Relaxed structures: amorphous Al0.9Mg0.1O1.05N0.26 on GaN

The learned potential PET-MAD made the insulator by melting and quenching. DFT then relaxed each cell, the stacks only partly.

A periodic stack with two interfaces, and hydrogen caps where the channel is cut (Al53Ga120H18Mg6N137O69), relaxed in r2SCAN:
403
Lattice="9.5674 5.5237 0 -9.5674 5.5237 0 0 0 45.8173" pbc="T T T"
Ga -1.628 2.783 0.039
Ga -9.548 5.527 0.032
Ga 4.782 2.776 0.073
Ga 6.406 5.513 0.058
Ga -3.175 5.556 0.104
Ga 4.797 8.272 0.151
Ga -1.579 8.363 0.159
N 0.035 1.879 0.504
N 0.036 7.352 0.517
N 1.609 4.534 0.608
N -7.938 4.614 0.614
N 4.78 4.631 0.615
N -6.386 7.348 0.572
N -4.733 4.59 0.71
N -1.594 4.607 0.692
N 8.004 4.663 0.744
N 6.389 7.345 0.702
N -3.177 7.416 0.728
N 3.162 7.384 0.652
Ga 0.018 1.856 2.533
Ga -3.185 1.839 2.63
Ga 3.173 1.84 2.552
Ga -7.964 4.601 2.571
Ga -4.78 4.606 2.628
Ga -1.594 4.605 2.617
Ga 1.6 4.58 2.55
Ga 4.779 4.611 2.584
Ga -3.193 7.371 2.641
Ga 0.017 7.358 2.561
Ga 3.176 7.363 2.595
Ga 7.976 4.619 2.65
N 0 0 3.237
N -4.784 2.762 3.237
N -1.595 2.762 3.237
N 1.595 2.762 3.237
N 4.784 2.762 3.237
N -6.378 5.524 3.237
N -3.189 5.524 3.237
N 0 5.524 3.237
N 3.189 5.524 3.237
N 6.378 5.524 3.237
N -1.595 8.286 3.237
N 1.595 8.286 3.237
Ga 0 0 5.194
Ga -4.784 2.762 5.194
Ga -1.595 2.762 5.194
Ga 1.595 2.762 5.194
Ga 4.784 2.762 5.194
Ga -6.378 5.524 5.194
Ga -3.189 5.524 5.194
Ga 0 5.524 5.194
Ga 3.189 5.524 5.194
Ga 6.378 5.524 5.194
Ga -1.595 8.286 5.194
Ga 1.595 8.286 5.194
N -3.189 1.841 5.835
N 0 1.841 5.835
N 3.189 1.841 5.835
N -7.973 4.603 5.835
N -4.784 4.603 5.835
N -1.595 4.603 5.835
N 1.595 4.603 5.835
N 4.784 4.603 5.835
N 7.973 4.603 5.835
N -3.189 7.365 5.835
N 0 7.365 5.835
N 3.189 7.365 5.835
Ga -3.189 1.841 7.792
Ga 0 1.841 7.792
Ga 3.189 1.841 7.792
Ga -7.973 4.603 7.792
Ga -4.784 4.603 7.792
Ga -1.595 4.603 7.792
Ga 1.595 4.603 7.792
Ga 4.784 4.603 7.792
Ga 7.973 4.603 7.792
Ga -3.189 7.365 7.792
Ga 0 7.365 7.792
Ga 3.189 7.365 7.792
N 0 0 8.432
N -4.784 2.762 8.432
N -1.595 2.762 8.432
N 1.595 2.762 8.432
N 4.784 2.762 8.432
N -6.378 5.524 8.432
N -3.189 5.524 8.432
N 0 5.524 8.432
N 3.189 5.524 8.432
N 6.378 5.524 8.432
N -1.595 8.286 8.432
N 1.595 8.286 8.432
Ga 0 0 10.389
Ga -4.784 2.762 10.389
Ga -1.595 2.762 10.389
Ga 1.595 2.762 10.389
Ga 4.784 2.762 10.389
Ga -6.378 5.524 10.389
Ga -3.189 5.524 10.389
Ga 0 5.524 10.389
Ga 3.189 5.524 10.389
Ga 6.378 5.524 10.389
Ga -1.595 8.286 10.389
Ga 1.595 8.286 10.389
N -3.189 1.841 11.029
N 0 1.841 11.029
N 3.189 1.841 11.029
N -7.973 4.603 11.029
N -4.784 4.603 11.029
N -1.595 4.603 11.029
N 1.595 4.603 11.029
N 4.784 4.603 11.029
N 7.973 4.603 11.029
N -3.189 7.365 11.029
N 0 7.365 11.029
N 3.189 7.365 11.029
H -3.189 1.841 12.049
H 0 1.841 12.049
H 3.189 1.841 12.049
H -7.973 4.603 12.049
H -1.595 4.603 12.049
H 4.784 4.603 12.049
H -3.189 7.365 12.049
H 0 7.365 12.049
H 3.189 7.365 12.049
H -3.189 1.841 16.009
H 0 1.841 16.009
H 3.189 1.841 16.009
H -7.973 4.603 16.009
H -1.595 4.603 16.009
H 4.784 4.603 16.009
H -3.189 7.365 16.009
H 0 7.365 16.009
H 3.189 7.365 16.009
N -3.189 1.841 17.029
N 0 1.841 17.029
N 3.189 1.841 17.029
N -7.973 4.603 17.029
N -4.784 4.603 17.029
N -1.595 4.603 17.029
N 1.595 4.603 17.029
N 4.784 4.603 17.029
N 7.973 4.603 17.029
N -3.189 7.365 17.029
N 0 7.365 17.029
N 3.189 7.365 17.029
Ga 0 0 17.669
Ga -4.784 2.762 17.669
Ga -1.595 2.762 17.669
Ga 1.595 2.762 17.669
Ga 4.784 2.762 17.669
Ga -6.378 5.524 17.669
Ga -3.189 5.524 17.669
Ga 0 5.524 17.669
Ga 3.189 5.524 17.669
Ga 6.378 5.524 17.669
Ga -1.595 8.286 17.669
Ga 1.595 8.286 17.669
N 0 0 19.626
N -4.784 2.762 19.626
N -1.595 2.762 19.626
N 1.595 2.762 19.626
N 4.784 2.762 19.626
N -6.378 5.524 19.626
N -3.189 5.524 19.626
N 0 5.524 19.626
N 3.189 5.524 19.626
N 6.378 5.524 19.626
N -1.595 8.286 19.626
N 1.595 8.286 19.626
Ga -3.189 1.841 20.266
Ga 0 1.841 20.266
Ga 3.189 1.841 20.266
Ga -7.973 4.603 20.266
Ga -4.784 4.603 20.266
Ga -1.595 4.603 20.266
Ga 1.595 4.603 20.266
Ga 4.784 4.603 20.266
Ga 7.973 4.603 20.266
Ga -3.189 7.365 20.266
Ga 0 7.365 20.266
Ga 3.189 7.365 20.266
N -3.189 1.841 22.223
N 0 1.841 22.223
N 3.189 1.841 22.223
N -7.973 4.603 22.223
N -4.784 4.603 22.223
N -1.595 4.603 22.223
N 1.595 4.603 22.223
N 4.784 4.603 22.223
N 7.973 4.603 22.223
N -3.189 7.365 22.223
N 0 7.365 22.223
N 3.189 7.365 22.223
Ga 0 0 22.863
Ga -4.784 2.762 22.863
Ga -1.595 2.762 22.863
Ga 1.595 2.762 22.863
Ga 4.784 2.762 22.863
Ga -6.378 5.524 22.863
Ga -3.189 5.524 22.863
Ga 0 5.524 22.863
Ga 3.189 5.524 22.863
Ga 6.378 5.524 22.863
Ga -1.595 8.286 22.863
Ga 1.595 8.286 22.863
N 0 0 24.82
N -4.784 2.762 24.82
N -1.595 2.762 24.82
N 1.595 2.762 24.82
N 4.784 2.762 24.82
N -6.378 5.524 24.82
N -3.189 5.524 24.82
N 0 5.524 24.82
N 3.189 5.524 24.82
N 6.378 5.524 24.82
N -1.595 8.286 24.82
N 1.595 8.286 24.82
Ga -0.009 1.845 25.43
Ga 1.579 4.609 25.439
Ga 3.194 7.376 25.445
Ga -7.968 4.607 25.458
Ga -4.783 4.604 25.469
Ga -1.593 4.6 25.452
Ga 4.788 4.584 25.52
Ga 7.961 4.61 25.494
Ga -6.374 7.356 25.472
Ga -3.182 7.368 25.481
Ga -0.011 7.367 25.482
Ga 6.378 7.355 25.476
N -0.023 1.859 27.349
N -4.778 4.608 27.41
N -1.593 4.585 27.378
N 1.544 4.626 27.384
N -6.41 7.326 27.411
N 6.366 7.324 27.405
N -3.151 7.362 27.418
N -0.029 7.388 27.438
N 3.196 7.38 27.39
N 1.587 10.123 27.399
N 4.738 4.535 27.548
N 7.932 4.647 27.466
Ga 1.581 2.759 27.923
Ga 3.124 5.546 27.921
Ga 0.001 0.03 27.981
Ga -1.621 2.749 28.031
Ga -3.159 5.513 27.998
Ga 1.592 8.285 27.999
Ga -4.768 2.77 28.075
Ga -6.383 5.494 28.097
Ga -0.064 5.552 28.106
Ga -1.613 8.336 28.119
Ga 6.32 5.524 28.201
Ga -4.791 8.125 28.223
O 0.321 0.326 29.785
O 1.352 2.948 29.782
O 1.615 8.349 29.842
O -6.246 5.07 29.923
O -3.078 5.136 29.869
O 2.712 5.697 29.877
N -4.738 7.378 29.905
O 4.978 8.075 29.858
N -1.569 2.693 29.966
N -0.152 5.494 30.027
O -1.568 8.605 29.962
N 6.133 5.577 30.203
Al 0.039 1.913 30.466
Al 1.381 4.557 30.497
Al -4.67 5.644 30.501
Al -3.143 1.942 30.633
Al -1.605 4.464 30.627
Mg -8.016 4.633 30.653
Al 4.347 5.54 30.801
Al 2.188 7.242 31.049
Al 7.25 4.281 31.068
Mg -0.649 7.291 31.074
Al -4.931 8.127 31.48
O 3.797 4.122 31.597
O 3.72 6.832 31.817
O 8.466 4.927 32.103
O -3.378 8.745 32.078
O 0.105 2.004 32.2
O 1.368 4.32 32.207
O -4.469 5.42 32.283
N 0.978 7.659 32.342
O -3.308 2.375 32.365
O -1.556 4.576 32.406
O -7.964 5.13 32.655
O -6.058 7.43 32.695
Al -0.024 0.435 32.971
Al 4.561 7.811 32.965
Al 2.79 3.548 33.088
O -1.702 7.04 33.09
Al 0.042 3.759 33.314
Al -6.149 5.56 33.283
Al -2.927 5.468 33.377
Al 1.574 9.003 33.503
Al -2.909 8.312 33.725
N 3.407 9.05 33.71
Al -0.068 7.077 33.755
Al -2.767 2.49 34.207
O 3.505 4.784 34.27
O -1.024 2.82 34.358
O 1.572 3.048 34.357
O 0.427 5.504 34.359
O -3.688 6.857 34.437
N 5.191 7.082 34.563
O -0.342 0.375 34.716
O -3.218 4.197 34.666
N 6.674 4.258 34.75
N 0.178 8.63 34.865
O -6.379 5.901 34.969
Al 5.158 5.292 35.072
Al 2.071 5.426 35.119
Al 3.901 8.186 35.333
Al -1.193 9.979 35.392
Al -4.997 6.643 35.602
O 2.464 7.081 35.687
Al -0.54 1.84 35.774
Al 2.09 2.806 36.049
O 3.862 2.638 36.191
Al 1.014 7.926 36.392
N -2.207 2.146 36.537
Al -3.078 3.806 36.485
O 1.549 4.504 36.543
O -4.921 3.467 36.75
O 4.642 5.11 36.804
O -1.77 4.883 37.004
O -4.185 6.088 37.049
N 0.884 1.868 37.072
Al -0.027 5.036 37.226
O 8.542 5.036 37.154
Mg -2.253 6.748 37.235
O -0.066 6.804 37.196
Al 4.977 3.455 37.348
O -2.846 8.562 37.346
O 1.888 9.078 37.352
Mg -8.45 5.342 37.714
Al 7.64 6.573 37.932
Al -6.087 3.675 38.14
Mg 4.427 6.065 38.532
Al -2.053 9.627 38.537
Al -4.999 6.406 38.588
Al 0.544 2.512 38.831
O 6.44 5.6 38.752
O 0.126 4.279 38.859
N 4.35 2.717 38.95
N -6.388 5.291 38.992
O 4.195 7.922 39.17
N -0.722 1.311 39.416
O 2.639 5.275 39.416
O -0.425 9.428 39.487
O -3.568 6.169 39.685
O -2.73 3.428 39.83
Al 3.164 3.669 39.99
Al 0.901 5.438 40.014
O -2.669 8.774 39.954
O -0.751 6.406 40.144
Al -2.209 5.157 40.218
O 1.719 2.61 40.259
Al -4.406 2.998 40.523
Al -0.273 10.835 40.536
Al -4.092 7.924 40.555
Al -1.861 1.921 40.809
Al -1.264 8.088 40.763
Al -6.491 5.383 40.851
O 4.217 3.674 41.44
N -5.481 3.992 41.617
O 1.107 5.04 41.646
N -8.247 5.635 41.567
O -5.475 6.734 41.641
O 6.063 7.441 41.645
O 7.969 5.746 41.665
Al 1.068 2.009 41.885
O -0.584 2.704 41.896
O -2.318 4.831 41.934
O -2.863 7.502 41.896
O -0.477 9.033 42.095
Mg -4.155 5.41 42.529
Al 3.717 2.604 42.754
Al 0.892 9.871 42.87
Al -1.204 4.019 42.955
Al 1.624 4.715 43.217
Al 7.917 4.757 43.155
Al -5.999 3.567 43.293
N 1.972 2.81 43.427
Al 6.196 7.33 43.373
Al -3.015 7.576 43.585
O 1.883 8.699 43.8
O -2.114 2.913 44.05
O -0.019 4.824 44.032
O -5.909 5.183 44.022
O 2.842 5.616 44.013
O 6.613 5.735 44.014
O -4.643 8.165 44.03
O -0.118 10.769 44.026
O 4.749 8.04 44.102
O -3.033 5.933 44.153
O -1.955 8.777 44.202
Ga 1.658 2.736 45.504
Ga 1.636 8.319 45.71
Ga 0.001 5.439 45.812
Ga -6.293 5.495 45.774
Ga 3.164 5.548 45.771

A periodic stack with two interfaces, and hydrogen caps where the channel is cut (Al53Ga120H18Mg6N137O69), relaxed in r2SCAN:
403
Lattice="9.5674 5.5237 0 -9.5674 5.5237 0 0 0 45.8659" pbc="T T T"
Ga -6.369 5.546 0.009
Ga -4.816 2.787 0.094
Ga 1.606 2.8 0.073
Ga -0.058 5.543 0.073
Ga -4.731 8.281 0.073
Ga 1.615 8.294 0.075
Ga -1.584 8.358 0.062
Ga 3.159 5.537 0.154
N -3.181 1.87 0.572
N 0.014 1.855 0.618
N 3.201 1.878 0.644
N -7.984 4.623 0.608
N -4.771 4.634 0.645
N -1.646 4.586 0.59
N 4.792 4.626 0.625
N -3.137 7.325 0.624
N 1.546 4.625 0.686
N 7.942 4.659 0.668
N 0.004 7.388 0.679
N 3.186 7.373 0.727
Ga -3.178 1.841 2.549
Ga -0.007 1.844 2.575
Ga 3.191 1.846 2.602
Ga -7.978 4.611 2.581
Ga -4.771 4.615 2.585
Ga -1.617 4.594 2.553
Ga 1.582 4.605 2.63
Ga 4.799 4.609 2.586
Ga 7.966 4.616 2.594
Ga -3.175 7.345 2.579
Ga -0.001 7.369 2.615
Ga 3.189 7.371 2.647
N 0 0 3.237
N -4.784 2.762 3.237
N -1.595 2.762 3.237
N 1.595 2.762 3.237
N 4.784 2.762 3.237
N -6.378 5.524 3.237
N -3.189 5.524 3.237
N 0 5.524 3.237
N 3.189 5.524 3.237
N 6.378 5.524 3.237
N -1.595 8.286 3.237
N 1.595 8.286 3.237
Ga 0 0 5.194
Ga -4.784 2.762 5.194
Ga -1.595 2.762 5.194
Ga 1.595 2.762 5.194
Ga 4.784 2.762 5.194
Ga -6.378 5.524 5.194
Ga -3.189 5.524 5.194
Ga 0 5.524 5.194
Ga 3.189 5.524 5.194
Ga 6.378 5.524 5.194
Ga -1.595 8.286 5.194
Ga 1.595 8.286 5.194
N -3.189 1.841 5.835
N 0 1.841 5.835
N 3.189 1.841 5.835
N -7.973 4.603 5.835
N -4.784 4.603 5.835
N -1.595 4.603 5.835
N 1.595 4.603 5.835
N 4.784 4.603 5.835
N 7.973 4.603 5.835
N -3.189 7.365 5.835
N 0 7.365 5.835
N 3.189 7.365 5.835
Ga -3.189 1.841 7.792
Ga 0 1.841 7.792
Ga 3.189 1.841 7.792
Ga -7.973 4.603 7.792
Ga -4.784 4.603 7.792
Ga -1.595 4.603 7.792
Ga 1.595 4.603 7.792
Ga 4.784 4.603 7.792
Ga 7.973 4.603 7.792
Ga -3.189 7.365 7.792
Ga 0 7.365 7.792
Ga 3.189 7.365 7.792
N 0 0 8.432
N -4.784 2.762 8.432
N -1.595 2.762 8.432
N 1.595 2.762 8.432
N 4.784 2.762 8.432
N -6.378 5.524 8.432
N -3.189 5.524 8.432
N 0 5.524 8.432
N 3.189 5.524 8.432
N 6.378 5.524 8.432
N -1.595 8.286 8.432
N 1.595 8.286 8.432
Ga 0 0 10.389
Ga -4.784 2.762 10.389
Ga -1.595 2.762 10.389
Ga 1.595 2.762 10.389
Ga 4.784 2.762 10.389
Ga -6.378 5.524 10.389
Ga -3.189 5.524 10.389
Ga 0 5.524 10.389
Ga 3.189 5.524 10.389
Ga 6.378 5.524 10.389
Ga -1.595 8.286 10.389
Ga 1.595 8.286 10.389
N -3.189 1.841 11.029
N 0 1.841 11.029
N 3.189 1.841 11.029
N -7.973 4.603 11.029
N -4.784 4.603 11.029
N -1.595 4.603 11.029
N 1.595 4.603 11.029
N 4.784 4.603 11.029
N 7.973 4.603 11.029
N -3.189 7.365 11.029
N 0 7.365 11.029
N 3.189 7.365 11.029
H -3.189 1.841 12.049
H 0 1.841 12.049
H 3.189 1.841 12.049
H -7.973 4.603 12.049
H -1.595 4.603 12.049
H 4.784 4.603 12.049
H -3.189 7.365 12.049
H 0 7.365 12.049
H 3.189 7.365 12.049
H -3.189 1.841 16.009
H 0 1.841 16.009
H 3.189 1.841 16.009
H -7.973 4.603 16.009
H -1.595 4.603 16.009
H 4.784 4.603 16.009
H -3.189 7.365 16.009
H 0 7.365 16.009
H 3.189 7.365 16.009
N -3.189 1.841 17.029
N 0 1.841 17.029
N 3.189 1.841 17.029
N -7.973 4.603 17.029
N -4.784 4.603 17.029
N -1.595 4.603 17.029
N 1.595 4.603 17.029
N 4.784 4.603 17.029
N 7.973 4.603 17.029
N -3.189 7.365 17.029
N 0 7.365 17.029
N 3.189 7.365 17.029
Ga 0 0 17.669
Ga -4.784 2.762 17.669
Ga -1.595 2.762 17.669
Ga 1.595 2.762 17.669
Ga 4.784 2.762 17.669
Ga -6.378 5.524 17.669
Ga -3.189 5.524 17.669
Ga 0 5.524 17.669
Ga 3.189 5.524 17.669
Ga 6.378 5.524 17.669
Ga -1.595 8.286 17.669
Ga 1.595 8.286 17.669
N 0 0 19.626
N -4.784 2.762 19.626
N -1.595 2.762 19.626
N 1.595 2.762 19.626
N 4.784 2.762 19.626
N -6.378 5.524 19.626
N -3.189 5.524 19.626
N 0 5.524 19.626
N 3.189 5.524 19.626
N 6.378 5.524 19.626
N -1.595 8.286 19.626
N 1.595 8.286 19.626
Ga -3.189 1.841 20.266
Ga 0 1.841 20.266
Ga 3.189 1.841 20.266
Ga -7.973 4.603 20.266
Ga -4.784 4.603 20.266
Ga -1.595 4.603 20.266
Ga 1.595 4.603 20.266
Ga 4.784 4.603 20.266
Ga 7.973 4.603 20.266
Ga -3.189 7.365 20.266
Ga 0 7.365 20.266
Ga 3.189 7.365 20.266
N -3.189 1.841 22.223
N 0 1.841 22.223
N 3.189 1.841 22.223
N -7.973 4.603 22.223
N -4.784 4.603 22.223
N -1.595 4.603 22.223
N 1.595 4.603 22.223
N 4.784 4.603 22.223
N 7.973 4.603 22.223
N -3.189 7.365 22.223
N 0 7.365 22.223
N 3.189 7.365 22.223
Ga 0 0 22.863
Ga -4.784 2.762 22.863
Ga -1.595 2.762 22.863
Ga 1.595 2.762 22.863
Ga 4.784 2.762 22.863
Ga -6.378 5.524 22.863
Ga -3.189 5.524 22.863
Ga 0 5.524 22.863
Ga 3.189 5.524 22.863
Ga 6.378 5.524 22.863
Ga -1.595 8.286 22.863
Ga 1.595 8.286 22.863
N 0 0 24.82
N -4.784 2.762 24.82
N -1.595 2.762 24.82
N 1.595 2.762 24.82
N 4.784 2.762 24.82
N -6.378 5.524 24.82
N -3.189 5.524 24.82
N 0 5.524 24.82
N 3.189 5.524 24.82
N 6.378 5.524 24.82
N -1.595 8.286 24.82
N 1.595 8.286 24.82
Ga 0.01 1.84 25.455
Ga 3.19 1.844 25.451
Ga -7.964 4.599 25.462
Ga -4.783 4.612 25.458
Ga -1.595 4.607 25.458
Ga 1.592 4.603 25.475
Ga 4.794 4.601 25.5
Ga 7.967 4.6 25.494
Ga 6.373 7.35 25.461
Ga -3.191 7.371 25.475
Ga -0.013 7.364 25.456
Ga 3.192 7.358 25.475
N 0.025 1.826 27.402
N 3.176 1.839 27.373
N -4.78 4.623 27.402
N -1.595 4.586 27.411
N 1.578 4.598 27.431
N -0.037 7.344 27.39
N 6.362 7.326 27.401
N -3.197 7.37 27.419
N -1.583 10.11 27.448
N 1.642 10.076 27.417
N 4.81 4.579 27.457
N 3.205 7.336 27.451
Ga -1.589 2.724 27.94
Ga -4.769 2.777 27.996
Ga -6.364 5.542 28.04
Ga 1.571 8.222 27.999
Ga 0.047 11.009 28.04
Ga 1.605 2.762 28.059
Ga -3.182 5.542 28.07
Ga -0.019 5.511 28.052
Ga 3.204 5.47 28.11
Ga -4.799 8.253 28.075
Ga -1.612 8.275 28.108
Ga 6.398 5.489 28.206
O -1.736 2.595 29.806
O 1.803 2.669 29.936
O -4.603 3.069 29.863
N -9.366 5.535 29.922
O -6.353 5.781 29.929
O 1.378 7.959 29.863
O -4.983 8.061 29.921
N 3.136 5.343 30.006
N -3.103 5.518 29.98
O -0.044 5.68 29.953
O -1.617 8.097 29.973
N 6.52 5.535 30.134
Al -1.447 0.904 30.519
Al -2.984 3.718 30.484
Al 1.666 1.011 30.587
Al 1.565 6.25 30.633
Al -1.57 6.438 30.687
Al 3.278 3.541 30.786
Al -4.707 6.298 30.778
Al 4.829 5.817 30.901
Al 0.609 9.325 30.885
Al 3.813 8.689 31.256
Mg -2.57 9.225 31.44
O 2.175 9.122 31.814
O 4.292 7.159 31.911
O 4.672 4.422 31.98
O -5.207 4.716 31.976
O -0.652 9.657 32.069
O -1.064 1.328 32.182
O -2.555 3.748 32.154
O -4.064 7.126 32.189
O -8.083 6.046 32.274
O 2.981 2.736 32.369
O 1.622 6.15 32.354
O -1.362 6.598 32.394
Al -1.189 2.951 32.906
Al -6.864 4.902 32.938
O 0.465 3.587 32.956
Al 4.751 2.933 33.087
Al 9.421 5.53 33.06
Mg -3.803 4.717 33.389
Mg 3.58 6.047 33.419
Al 0.644 5.262 33.514
O -3.047 8.913 33.611
Al -2.209 7.227 33.827
Al 2.117 3.033 33.95
O -5.983 5.644 34.294
O 5.573 6.065 34.35
O 1.243 10.047 34.266
O 2.115 4.782 34.542
O -1.624 2.854 34.569
O 3.955 2.974 34.672
N 8.466 5.525 34.715
O -3.161 5.983 34.744
Al 6.708 4.832 34.825
O -0.491 5.454 34.806
O 1.215 1.722 34.943
O -0.902 8.005 34.874
O -4.304 3.638 35.016
O 3.361 7.057 35.112
Al -7.432 5.709 35.313
Al -0.186 9.548 35.268
Al -0.643 1.696 35.414
Al 5.052 7.438 35.357
Mg -1.971 4.446 35.842
Al -4.836 5.212 35.861
Al -0.37 6.732 35.994
Al 2.6 5.787 36.059
Al 4.752 3.168 36.289
N 6.394 4.103 36.545
N -6.721 4.911 36.767
N 1.253 6.718 36.891
O -0.828 2.435 36.964
N -4.777 6.935 36.99
O -0.089 9.509 37.013
N 3.685 4.593 37.14
O 5.476 7.091 37.086
O -3.621 4.558 37.378
N -1.439 6.152 37.399
Mg 1.82 8.772 37.628
Al -6.357 6.341 37.784
Al -1.694 9.475 37.801
O 1.992 2.116 37.852
Al -3.208 6.349 37.876
Al 5.332 5.41 37.956
Al -3.997 3.002 38.198
Al 0.229 5.895 38.198
Al 0.269 2.469 38.265
Al 2.582 3.747 38.315
O 0.825 4.189 38.586
N 6.869 4.915 39.081
N 4.091 8.647 39.208
O -1.128 8.461 39.32
O -0.29 1.324 39.456
O -3.079 2.217 39.543
O -3.619 7.397 39.48
O -6.193 6.075 39.565
O 4.472 5.884 39.661
O 0.715 6.617 39.697
O 1.483 9.506 39.724
O 3.436 3.45 39.858
Al 7.591 6.44 39.851
Al -6.372 4.332 40.045
Al -5.253 7.459 40.188
Al -2.641 8.831 40.152
Al 0.257 8.345 40.45
Al 4.797 7.523 40.465
Mg -8.955 5.614 40.636
Al 3.441 5.113 40.855
Al 0.301 5.635 41.093
O -1.091 4.744 41.52
O 1.746 4.786 41.605
O -0.169 9.679 41.645
O 7.836 6.256 41.665
O 3.501 6.875 41.713
O -6.025 4.485 41.82
O -5.172 6.993 41.895
O 0.18 7.205 41.887
O -3.812 2.747 42.044
N -2.867 8.72 41.987
O 1.446 1.198 42.062
O 4.011 4.254 42.329
Al -6.565 6.059 42.522
Al -1.369 10.122 42.849
Al -2.645 1.668 42.864
Al -3.673 7.178 42.867
Al -4.657 4.079 42.972
Al 5.572 4.18 43.056
Al 2.432 4.258 43.127
Al -1.559 4.623 43.157
Al 0.277 1.811 43.29
Al 3.108 7.242 43.367
Al 0.007 7.46 43.541
N -3.277 5.381 43.623
N -1.363 2.802 43.762
N 6.502 5.573 43.811
O -0.177 0.229 44.001
O 1.566 2.972 44.024
O -6.117 5.59 44.102
O -0.39 5.767 44.098
O 1.618 7.956 44.088
O 4.316 8.336 44.14
O -1.137 8.641 44.136
O 2.881 5.63 44.18
O -4.308 8.3 44.154
Ga -1.565 2.761 45.718
Ga -3.221 5.514 45.663
Ga 6.385 5.561 45.715
Ga 9.532 5.524 45.833
